Relaxed structures from a DFT study of interstitial H at the Si core of the Frank partial of vacancy type in SiC (P63mc)

They can include metastable forms and reference structures, such as a clean host or a free molecule. Learned potentials proposed many of the starting structures, and made any amorphous part.

The defect in the perfect supercell (C384HSi384, charge +3), relaxed in r2SCAN:
769
Lattice="15.992 -20.1532 0 15.992 20.1532 0 0 0 12.3107" pbc="T T T"
C 15.988 -18.257 -0.001
Si 17.767 -17.63 0.003
C 17.768 -15.739 0.001
Si 15.99 -15.113 -0.001
C 10.661 -13.227 0
C 15.992 -13.226 0.001
C 21.322 -13.228 0.001
Si 14.214 -12.594 -0.001
Si 19.545 -12.595 0
C 14.215 -10.701 0
C 19.545 -10.702 0.001
Si 10.663 -10.077 0
Si 15.993 -10.076 0.001
Si 21.322 -10.077 0.002
C 15.992 -8.189 -0.001
C 21.322 -8.189 0
Si 12.44 -7.557 0
Si 17.769 -7.557 0.001
Si 23.099 -7.557 0.001
C 12.439 -5.663 -0.001
C 17.769 -5.663 0
C 23.099 -5.664 0
C 5.325 -3.162 0.011
C 10.662 -3.151 0
C 15.992 -3.151 0
C 21.322 -3.151 0
C 26.651 -3.15 0
Si 8.887 -2.519 0
Si 19.544 -2.519 -0.001
Si 24.873 -2.519 -0.001
C 3.543 -0.651 0.019
C 8.884 -0.626 0.002
C 14.215 -0.625 0
C 19.545 -0.625 0
C 24.874 -0.625 0.001
C 30.203 -0.622 0
Si 5.331 -0.005 0.008
Si 10.663 0 0.002
Si 15.992 -0.001 0.001
Si 21.322 -0.001 0.002
Si 26.65 0.001 0.002
C 5.325 1.881 0.004
C 10.661 1.887 0
C 15.991 1.887 -0.001
C 21.321 1.887 0
C 26.651 1.888 0.001
Si 7.106 2.517 0.003
Si 12.438 2.519 0.001
Si 17.768 2.519 0.001
Si 23.099 2.519 0.001
Si 28.427 2.521 0.001
C 7.105 4.411 0.001
C 12.437 4.413 -0.001
C 17.768 4.413 -0.001
C 23.099 4.413 -0.001
C 28.429 4.414 0
Si 5.329 5.039 0
C 10.66 6.925 0
C 15.991 6.925 -0.001
Si 8.883 7.558 -0.001
C 14.213 9.45 -0.001
C 8.883 9.451 0
Si 10.66 10.076 0.001
C 10.66 11.964 -0.001
Si 12.435 12.595 -0.001
Si 15.099 -17.627 1.541
C 15.102 -15.737 1.54
Si 13.324 -15.113 1.538
Si 18.656 -15.112 1.539
C 13.326 -13.226 1.539
C 18.657 -13.226 1.54
Si 11.549 -12.595 1.537
Si 16.879 -12.594 1.538
C 11.55 -10.701 1.538
C 16.88 -10.701 1.539
C 22.21 -10.702 1.54
Si 7.999 -10.08 1.538
Si 13.328 -10.076 1.54
Si 18.658 -10.076 1.541
C 7.998 -8.19 1.537
C 13.327 -8.189 1.538
C 18.657 -8.189 1.539
C 23.987 -8.189 1.539
Si 9.776 -7.558 1.538
Si 15.105 -7.557 1.539
Si 20.434 -7.557 1.54
Si 25.763 -7.557 1.539
C 9.774 -5.664 1.538
C 15.104 -5.663 1.538
C 20.434 -5.663 1.539
C 25.764 -5.663 1.538
Si 8.001 -5.04 1.537
Si 13.327 -5.039 1.537
Si 18.656 -5.038 1.537
Si 23.985 -5.038 1.538
C 7.997 -3.152 1.539
C 13.327 -3.151 1.538
C 18.657 -3.151 1.539
C 23.986 -3.151 1.539
C 29.316 -3.149 1.538
Si 6.228 -2.516 1.543
Si 11.551 -2.519 1.538
Si 16.88 -2.519 1.538
Si 22.209 -2.519 1.538
Si 27.535 -2.518 1.538
C 0.875 -0.594 1.54
C 6.22 -0.625 1.545
C 11.55 -0.625 1.54
C 16.88 -0.625 1.539
C 22.209 -0.625 1.539
C 27.539 -0.624 1.54
Si 2.661 0.011 1.548
Si 8.001 0.001 1.542
Si 13.328 0 1.54
Si 18.657 -0.001 1.54
Si 23.986 0 1.541
Si 29.313 0.003 1.541
C 2.664 1.891 1.542
C 7.995 1.888 1.54
C 13.326 1.887 1.538
C 18.656 1.887 1.538
C 23.986 1.887 1.539
C 29.316 1.89 1.54
Si 4.443 2.523 1.542
Si 9.774 2.52 1.54
Si 15.103 2.519 1.54
Si 20.434 2.519 1.54
Si 25.763 2.52 1.54
C 4.441 4.414 1.54
C 9.772 4.413 1.539
C 15.103 4.413 1.538
C 20.434 4.413 1.538
C 25.764 4.413 1.539
Si 7.995 5.038 1.538
Si 13.325 5.037 1.537
Si 18.656 5.036 1.536
Si 23.987 5.037 1.537
C 7.995 6.926 1.539
C 13.326 6.925 1.538
C 18.657 6.925 1.537
C 23.988 6.925 1.538
Si 6.218 7.558 1.538
Si 11.548 7.557 1.538
Si 16.879 7.554 1.537
Si 22.212 7.554 1.536
C 22.212 9.449 1.537
C 11.549 9.451 1.539
C 16.88 9.45 1.537
Si 7.995 10.076 1.54
Si 13.324 10.074 1.539
Si 18.658 10.065 1.536
C 13.325 11.963 1.537
C 18.659 11.965 1.533
Si 15.099 12.59 1.536
Si 20.453 12.563 1.536
C 15.101 14.488 1.534
C 20.462 14.473 1.532
Si 18.687 14.909 1.485
Si 13.318 15.115 1.536
Si 16.808 17.7 1.523
C 2.636 -3.099 1.589
H 18.198 16.344 2.329
Si 15.98 -20.137 3.088
C 15.988 -18.257 3.081
Si 17.766 -17.627 3.083
C 17.768 -15.737 3.079
Si 15.99 -15.112 3.078
C 10.661 -13.227 3.077
C 15.991 -13.226 3.079
C 21.322 -13.227 3.079
Si 14.214 -12.594 3.077
Si 19.545 -12.594 3.078
C 8.885 -10.702 3.077
C 14.215 -10.701 3.078
C 19.545 -10.701 3.078
Si 10.663 -10.077 3.078
Si 15.993 -10.076 3.079
Si 21.322 -10.077 3.08
C 10.662 -8.189 3.076
C 15.992 -8.189 3.077
C 21.322 -8.189 3.078
Si 7.113 -7.56 3.077
Si 12.44 -7.557 3.078
Si 17.769 -7.557 3.079
Si 23.099 -7.557 3.079
C 7.108 -5.663 3.076
C 12.439 -5.663 3.077
C 17.769 -5.663 3.077
C 23.099 -5.664 3.078
Si 5.339 -5.039 3.086
Si 10.664 -5.039 3.076
Si 15.992 -5.038 3.076
Si 21.321 -5.039 3.076
Si 26.649 -5.038 3.076
C 10.662 -3.151 3.078
C 15.992 -3.151 3.078
C 21.322 -3.151 3.078
C 26.651 -3.151 3.078
C 5.337 -3.147 3.081
Si 3.603 -2.454 3.132
Si 8.888 -2.518 3.078
Si 14.215 -2.519 3.076
Si 19.544 -2.519 3.077
Si 24.873 -2.519 3.077
C 3.56 -0.594 3.091
C 8.885 -0.625 3.08
C 14.215 -0.625 3.078
C 19.545 -0.625 3.078
C 24.875 -0.625 3.079
C 30.204 -0.622 3.08
Si 5.344 0.017 3.084
Si 10.664 0 3.079
Si 15.992 0 3.079
Si 21.322 -0.001 3.079
Si 26.65 0.001 3.08
C 5.333 1.896 3.081
C 10.661 1.888 3.078
C 15.991 1.887 3.077
C 21.321 1.887 3.077
C 26.651 1.888 3.078
Si 7.111 2.525 3.081
Si 12.438 2.519 3.079
Si 17.768 2.519 3.078
Si 23.099 2.519 3.079
Si 28.427 2.521 3.08
C 7.108 4.416 3.078
C 12.437 4.413 3.077
C 17.768 4.413 3.076
C 23.099 4.413 3.077
C 28.429 4.414 3.078
Si 5.33 5.04 3.078
Si 10.66 5.038 3.076
Si 15.991 5.037 3.076
Si 21.322 5.036 3.076
Si 26.652 5.038 3.076
C 10.661 6.926 3.078
C 15.991 6.925 3.077
C 21.323 6.925 3.077
Si 8.883 7.558 3.077
Si 14.213 7.556 3.076
Si 19.546 7.554 3.075
Si 24.876 7.557 3.076
C 8.884 9.451 3.078
C 14.214 9.451 3.077
C 19.546 9.45 3.076
Si 10.66 10.076 3.079
Si 15.99 10.069 3.078
Si 21.326 10.067 3.078
C 10.66 11.964 3.077
C 15.99 11.962 3.075
C 21.327 11.958 3.078
Si 12.436 12.595 3.078
Si 17.764 12.57 3.082
C 12.437 14.49 3.076
C 17.774 14.481 3.065
Si 15.978 15.111 3.069
C 15.992 17.009 3.071
Si 14.203 17.638 3.08
Si 15.099 -17.628 4.622
C 15.102 -15.736 4.618
Si 13.324 -15.113 4.616
Si 18.656 -15.112 4.618
C 13.326 -13.226 4.617
C 18.657 -13.226 4.618
Si 11.549 -12.595 4.615
Si 16.879 -12.594 4.616
C 11.55 -10.701 4.616
C 16.88 -10.701 4.617
C 22.21 -10.702 4.617
Si 7.999 -10.079 4.616
Si 13.328 -10.076 4.617
Si 18.657 -10.076 4.618
C 7.998 -8.189 4.615
C 13.327 -8.189 4.616
C 18.657 -8.189 4.616
C 23.987 -8.189 4.616
Si 9.776 -7.558 4.616
Si 15.105 -7.557 4.617
Si 20.434 -7.557 4.618
Si 25.764 -7.557 4.617
C 9.774 -5.664 4.615
C 15.104 -5.663 4.616
C 20.434 -5.663 4.616
C 25.764 -5.663 4.616
Si 8 -5.04 4.617
Si 13.327 -5.039 4.615
Si 18.656 -5.038 4.615
Si 23.986 -5.039 4.615
C 7.999 -3.151 4.618
C 13.327 -3.151 4.616
C 18.657 -3.151 4.617
C 23.987 -3.151 4.617
C 29.317 -3.151 4.617
C 2.67 -3.145 4.614
Si 6.231 -2.515 4.626
Si 11.551 -2.519 4.616
Si 16.88 -2.519 4.615
Si 22.209 -2.519 4.616
Si 27.537 -2.518 4.617
C 0.888 -0.617 4.617
C 6.221 -0.622 4.621
C 11.55 -0.625 4.617
C 16.88 -0.625 4.617
C 22.209 -0.625 4.617
C 27.539 -0.624 4.618
Si 2.662 0.016 4.632
Si 8.001 0.002 4.62
Si 13.328 0 4.618
Si 18.657 -0.001 4.618
Si 23.986 -0.001 4.618
Si 29.313 0.003 4.621
C 2.664 1.896 4.622
C 7.996 1.889 4.618
C 13.326 1.887 4.616
C 18.656 1.887 4.616
C 23.986 1.887 4.617
C 29.317 1.889 4.618
Si 4.443 2.525 4.622
Si 9.774 2.52 4.619
Si 15.103 2.519 4.617
Si 20.433 2.519 4.617
Si 25.763 2.52 4.618
C 4.441 4.416 4.618
C 9.772 4.414 4.617
C 15.103 4.413 4.615
C 20.433 4.413 4.615
C 25.764 4.413 4.616
Si 7.996 5.04 4.616
Si 13.325 5.037 4.615
Si 18.656 5.036 4.614
Si 23.987 5.037 4.615
C 7.995 6.926 4.617
C 13.326 6.926 4.616
C 18.657 6.925 4.615
C 23.988 6.925 4.616
Si 6.218 7.559 4.617
Si 11.548 7.557 4.615
Si 16.879 7.555 4.615
Si 22.212 7.555 4.615
C 22.213 9.449 4.616
C 11.549 9.452 4.617
C 16.88 9.451 4.615
Si 7.995 10.076 4.618
Si 13.325 10.075 4.617
Si 18.658 10.069 4.617
C 13.326 11.965 4.615
C 18.659 11.961 4.615
Si 15.101 12.593 4.616
Si 20.438 12.589 4.616
C 15.106 14.492 4.611
C 20.438 14.488 4.614
Si 13.322 15.115 4.614
Si 18.669 15.111 4.621
Si 16.877 17.646 4.619
C 17.769 14.491 6.147
Si 15.988 -20.149 6.16
C 15.99 -18.263 6.158
Si 17.766 -17.628 6.162
C 17.767 -15.737 6.158
Si 15.99 -15.112 6.156
C 10.661 -13.227 6.155
C 15.991 -13.226 6.156
C 21.322 -13.227 6.157
Si 14.214 -12.594 6.154
Si 19.545 -12.594 6.156
C 8.885 -10.702 6.154
C 14.215 -10.701 6.155
C 19.545 -10.701 6.156
Si 10.663 -10.077 6.155
Si 15.993 -10.076 6.157
Si 21.322 -10.077 6.157
C 10.662 -8.189 6.154
C 15.992 -8.189 6.155
C 21.322 -8.189 6.155
Si 7.11 -7.559 6.154
Si 12.44 -7.557 6.155
Si 17.769 -7.557 6.156
Si 23.099 -7.557 6.156
C 7.109 -5.664 6.154
C 12.439 -5.663 6.154
C 17.769 -5.663 6.155
C 23.099 -5.664 6.155
Si 5.336 -5.04 6.157
Si 10.663 -5.039 6.154
Si 15.992 -5.038 6.154
Si 21.321 -5.039 6.154
Si 26.651 -5.039 6.154
C 5.331 -3.151 6.158
C 10.662 -3.151 6.156
C 15.992 -3.151 6.155
C 21.322 -3.151 6.156
C 26.652 -3.151 6.156
Si 3.556 -2.516 6.166
Si 8.888 -2.518 6.157
Si 14.215 -2.519 6.154
Si 19.544 -2.519 6.154
Si 24.874 -2.519 6.155
C 3.553 -0.623 6.162
C 8.885 -0.625 6.158
C 14.215 -0.625 6.156
C 19.544 -0.625 6.156
C 24.875 -0.625 6.156
C 30.206 -0.624 6.156
Si 5.332 0.003 6.162
Si 10.663 0 6.158
Si 15.992 -0.001 6.157
Si 21.322 -0.001 6.157
Si 26.65 0 6.158
C 5.33 1.889 6.158
C 10.661 1.887 6.156
C 15.991 1.887 6.155
C 21.321 1.887 6.155
C 26.651 1.888 6.156
Si 7.109 2.521 6.158
Si 12.438 2.519 6.157
Si 17.768 2.519 6.156
Si 23.098 2.519 6.156
Si 28.427 2.521 6.158
C 7.107 4.414 6.156
C 12.437 4.413 6.155
C 17.768 4.413 6.154
C 23.099 4.413 6.155
C 28.429 4.414 6.156
Si 5.33 5.04 6.156
Si 10.66 5.038 6.154
Si 15.991 5.037 6.153
Si 21.322 5.036 6.153
Si 26.652 5.038 6.154
C 10.661 6.926 6.156
C 15.991 6.926 6.154
C 21.323 6.925 6.154
Si 8.883 7.558 6.155
Si 14.214 7.557 6.154
Si 19.546 7.555 6.153
Si 24.876 7.557 6.153
C 19.547 9.45 6.153
C 8.884 9.452 6.156
C 14.215 9.452 6.154
Si 10.66 10.076 6.157
Si 15.991 10.074 6.155
Si 21.325 10.072 6.155
C 10.661 11.964 6.155
C 15.992 11.965 6.152
C 21.324 11.963 6.153
Si 12.436 12.595 6.155
Si 17.768 12.592 6.154
C 12.438 14.49 6.153
Si 15.991 15.116 6.152
C 15.993 17.004 6.152
Si 14.212 17.637 6.155
Si 15.101 -17.631 7.697
C 15.102 -15.739 7.695
Si 13.325 -15.114 7.694
Si 18.656 -15.114 7.696
C 13.326 -13.227 7.694
C 18.657 -13.227 7.696
Si 11.549 -12.595 7.693
Si 16.88 -12.594 7.694
C 11.55 -10.702 7.693
C 16.88 -10.701 7.695
C 22.21 -10.702 7.695
Si 7.998 -10.079 7.693
Si 13.328 -10.076 7.695
Si 18.658 -10.076 7.696
C 7.997 -8.19 7.692
C 13.327 -8.189 7.693
C 18.657 -8.189 7.694
C 23.987 -8.189 7.694
Si 9.775 -7.558 7.693
Si 15.105 -7.557 7.695
Si 20.434 -7.557 7.695
Si 25.764 -7.558 7.695
C 9.774 -5.664 7.693
C 15.104 -5.663 7.693
C 20.434 -5.663 7.694
C 25.764 -5.664 7.693
Si 7.999 -5.04 7.692
Si 13.327 -5.039 7.692
Si 18.656 -5.039 7.693
Si 23.986 -5.039 7.693
C 2.663 -3.152 7.699
C 7.996 -3.151 7.696
C 13.327 -3.151 7.694
C 18.657 -3.151 7.694
C 23.986 -3.151 7.694
C 29.318 -3.15 7.693
Si 6.222 -2.519 7.697
Si 11.55 -2.519 7.694
Si 16.88 -2.519 7.693
Si 22.209 -2.519 7.693
Si 27.538 -2.518 7.693
C 0.887 -0.624 7.696
C 6.218 -0.626 7.699
C 11.549 -0.625 7.695
C 16.88 -0.625 7.694
C 22.209 -0.625 7.695
C 27.54 -0.625 7.695
Si 2.663 0.002 7.701
Si 7.997 0 7.698
Si 13.327 0 7.696
Si 18.657 -0.001 7.695
Si 23.986 -0.001 7.696
Si 29.315 0.001 7.696
C 2.664 1.888 7.699
C 7.995 1.887 7.696
C 13.326 1.887 7.694
C 18.656 1.887 7.694
C 23.986 1.887 7.694
C 29.317 1.888 7.695
Si 4.442 2.521 7.698
Si 9.773 2.519 7.696
Si 15.103 2.519 7.695
Si 20.433 2.519 7.695
Si 25.763 2.52 7.695
C 4.441 4.413 7.696
C 9.772 4.413 7.694
C 15.103 4.413 7.693
C 20.433 4.412 7.693
C 25.764 4.413 7.694
Si 7.995 5.038 7.694
Si 13.325 5.037 7.692
Si 18.656 5.036 7.692
Si 23.987 5.037 7.692
C 7.995 6.926 7.695
C 13.326 6.926 7.694
C 18.657 6.925 7.692
C 23.988 6.925 7.693
Si 6.218 7.558 7.694
Si 11.548 7.557 7.693
Si 16.879 7.556 7.692
Si 22.211 7.555 7.692
C 22.212 9.45 7.692
C 11.549 9.451 7.694
C 16.88 9.451 7.692
Si 7.995 10.076 7.696
Si 13.325 10.075 7.694
Si 18.657 10.072 7.692
C 13.326 11.964 7.693
C 18.658 11.963 7.689
Si 15.101 12.595 7.692
Si 20.436 12.592 7.691
C 15.104 14.491 7.69
C 20.434 14.488 7.691
Si 13.324 15.115 7.691
Si 18.659 15.112 7.688
Si 16.878 17.637 7.693
Si 15.987 -20.151 9.233
C 15.99 -18.265 9.235
Si 17.768 -17.634 9.238
C 17.768 -15.741 9.236
Si 15.991 -15.113 9.233
C 10.661 -13.227 9.233
C 15.992 -13.227 9.234
C 21.322 -13.228 9.234
Si 14.214 -12.595 9.232
Si 19.545 -12.595 9.233
C 8.885 -10.703 9.231
C 14.215 -10.701 9.233
C 19.545 -10.702 9.234
Si 10.663 -10.077 9.233
Si 15.993 -10.076 9.234
Si 21.322 -10.077 9.235
C 10.662 -8.189 9.231
C 15.992 -8.189 9.232
C 21.322 -8.189 9.233
Si 7.111 -7.56 9.231
Si 12.44 -7.557 9.233
Si 17.769 -7.557 9.234
Si 23.099 -7.557 9.234
C 7.109 -5.665 9.231
C 12.439 -5.663 9.232
C 17.769 -5.663 9.233
C 23.099 -5.664 9.233
Si 5.335 -5.043 9.227
Si 10.664 -5.039 9.231
Si 15.992 -5.038 9.231
Si 21.321 -5.039 9.232
Si 26.65 -5.039 9.231
C 5.329 -3.154 9.237
C 10.661 -3.151 9.234
C 15.992 -3.151 9.233
C 21.322 -3.151 9.233
C 26.651 -3.151 9.232
Si 3.555 -2.52 9.235
Si 8.885 -2.519 9.234
Si 14.215 -2.519 9.232
Si 19.544 -2.519 9.232
Si 24.873 -2.519 9.232
C 3.551 -0.628 9.241
C 8.883 -0.626 9.236
C 14.215 -0.625 9.233
C 19.544 -0.625 9.233
C 24.874 -0.625 9.234
C 30.205 -0.624 9.234
Si 5.33 0 9.238
Si 10.662 0 9.235
Si 15.992 -0.001 9.234
Si 21.322 -0.001 9.235
Si 26.65 0 9.234
C 5.329 1.886 9.236
C 10.66 1.887 9.234
C 15.991 1.887 9.232
C 21.321 1.887 9.233
C 26.651 1.888 9.233
Si 7.107 2.519 9.235
Si 12.438 2.519 9.234
Si 17.768 2.519 9.234
Si 23.099 2.519 9.234
Si 28.427 2.521 9.234
C 7.106 4.412 9.234
C 12.437 4.413 9.232
C 17.768 4.413 9.232
C 23.099 4.413 9.232
C 28.429 4.414 9.233
Si 5.33 5.038 9.233
Si 10.66 5.038 9.232
Si 15.991 5.037 9.231
Si 21.322 5.036 9.231
Si 26.651 5.038 9.232
C 10.66 6.925 9.233
C 15.991 6.925 9.232
C 21.323 6.924 9.231
Si 8.883 7.557 9.233
Si 14.214 7.556 9.231
Si 19.546 7.554 9.23
Si 24.877 7.557 9.231
C 19.547 9.449 9.229
C 8.884 9.451 9.234
C 14.214 9.451 9.232
Si 10.66 10.076 9.234
Si 15.99 10.073 9.232
Si 21.325 10.072 9.23
C 10.66 11.964 9.232
C 15.991 11.964 9.23
C 21.324 11.961 9.229
Si 12.436 12.595 9.232
Si 17.767 12.589 9.226
C 12.438 14.49 9.231
C 17.767 14.486 9.224
Si 15.989 15.114 9.228
C 15.99 17.002 9.232
Si 14.21 17.636 9.231
Si 18.662 15.104 10.749
Si 15.099 -17.628 10.771
C 15.101 -15.737 10.772
Si 13.324 -15.113 10.771
Si 18.656 -15.114 10.772
C 13.326 -13.226 10.772
C 18.657 -13.227 10.773
Si 11.549 -12.595 10.77
Si 16.88 -12.594 10.771
C 11.55 -10.701 10.771
C 16.88 -10.701 10.772
C 22.21 -10.702 10.773
Si 7.999 -10.08 10.77
Si 13.328 -10.076 10.773
Si 18.658 -10.076 10.774
C 7.998 -8.191 10.768
C 13.327 -8.189 10.771
C 18.657 -8.189 10.772
C 23.987 -8.189 10.772
Si 9.776 -7.559 10.77
Si 15.105 -7.557 10.772
Si 20.434 -7.557 10.773
Si 25.763 -7.557 10.772
C 9.775 -5.664 10.77
C 15.104 -5.663 10.771
C 20.434 -5.663 10.772
C 25.764 -5.663 10.771
Si 8.002 -5.041 10.767
Si 13.327 -5.039 10.77
Si 18.656 -5.039 10.77
Si 23.985 -5.039 10.771
C 2.658 -3.162 10.781
C 7.993 -3.153 10.775
C 13.327 -3.151 10.772
C 18.657 -3.151 10.772
C 23.986 -3.151 10.772
C 29.315 -3.151 10.769
Si 6.22 -2.52 10.771
Si 11.55 -2.519 10.771
Si 16.88 -2.519 10.771
Si 22.209 -2.519 10.771
Si 27.536 -2.518 10.77
C 0.883 -0.624 10.775
C 6.215 -0.629 10.778
C 11.55 -0.625 10.773
C 16.88 -0.625 10.772
C 22.209 -0.625 10.772
C 27.539 -0.624 10.772
Si 2.659 -0.005 10.778
Si 7.997 -0.001 10.775
Si 13.327 0 10.773
Si 18.657 -0.001 10.773
Si 23.986 -0.001 10.773
Si 29.313 0.003 10.771
C 2.665 1.881 10.779
C 7.994 1.886 10.774
C 13.326 1.887 10.772
C 18.656 1.887 10.771
C 23.986 1.887 10.772
C 29.316 1.889 10.772
Si 4.441 2.518 10.775
Si 9.772 2.519 10.774
Si 15.103 2.519 10.773
Si 20.434 2.519 10.773
Si 25.763 2.52 10.773
C 4.441 4.411 10.774
C 9.771 4.412 10.772
C 15.103 4.413 10.771
C 20.433 4.412 10.771
C 25.764 4.413 10.772
Si 7.994 5.037 10.771
Si 13.325 5.037 10.77
Si 18.656 5.036 10.769
Si 23.987 5.037 10.77
C 7.995 6.925 10.773
C 13.326 6.925 10.771
C 18.657 6.925 10.77
C 23.988 6.925 10.771
Si 6.218 7.558 10.772
Si 11.548 7.557 10.771
Si 16.879 7.554 10.769
Si 22.212 7.554 10.769
C 16.88 9.449 10.77
C 22.213 9.448 10.768
C 11.549 9.451 10.772
Si 7.995 10.076 10.774
Si 13.325 10.075 10.771
Si 18.658 10.066 10.767
C 13.325 11.964 10.77
C 18.659 11.957 10.763
Si 15.099 12.593 10.768
Si 20.437 12.586 10.766
C 15.103 14.491 10.77
C 20.435 14.484 10.768
Si 13.321 15.114 10.769
Si 16.871 17.638 10.767
Si 15.98 -20.136 12.304
C 8.885 -10.702 12.309
C 10.662 -8.189 12.309
Si 7.115 -7.563 12.307
C 7.113 -5.667 12.307
Si 5.347 -5.049 12.295
Si 10.664 -5.039 12.308
Si 15.992 -5.038 12.309
Si 21.321 -5.039 12.309
Si 26.649 -5.038 12.309
Si 3.565 -2.54 12.292
Si 14.215 -2.519 12.309
Si 10.66 5.038 12.309
Si 15.991 5.037 12.308
Si 21.322 5.036 12.308
Si 26.651 5.038 12.309
C 21.323 6.925 12.309
Si 14.213 7.555 12.309
Si 19.546 7.553 12.308
Si 24.876 7.557 12.309
C 19.547 9.449 12.307
Si 15.988 10.068 12.309
Si 21.327 10.066 12.307
C 15.987 11.959 12.307
C 21.328 11.957 12.304
Si 17.761 12.563 12.293
C 12.436 14.49 12.309
C 17.759 14.473 12.282
Si 15.978 15.115 12.308
C 15.985 17.007 12.307
Si 14.199 17.639 12.306
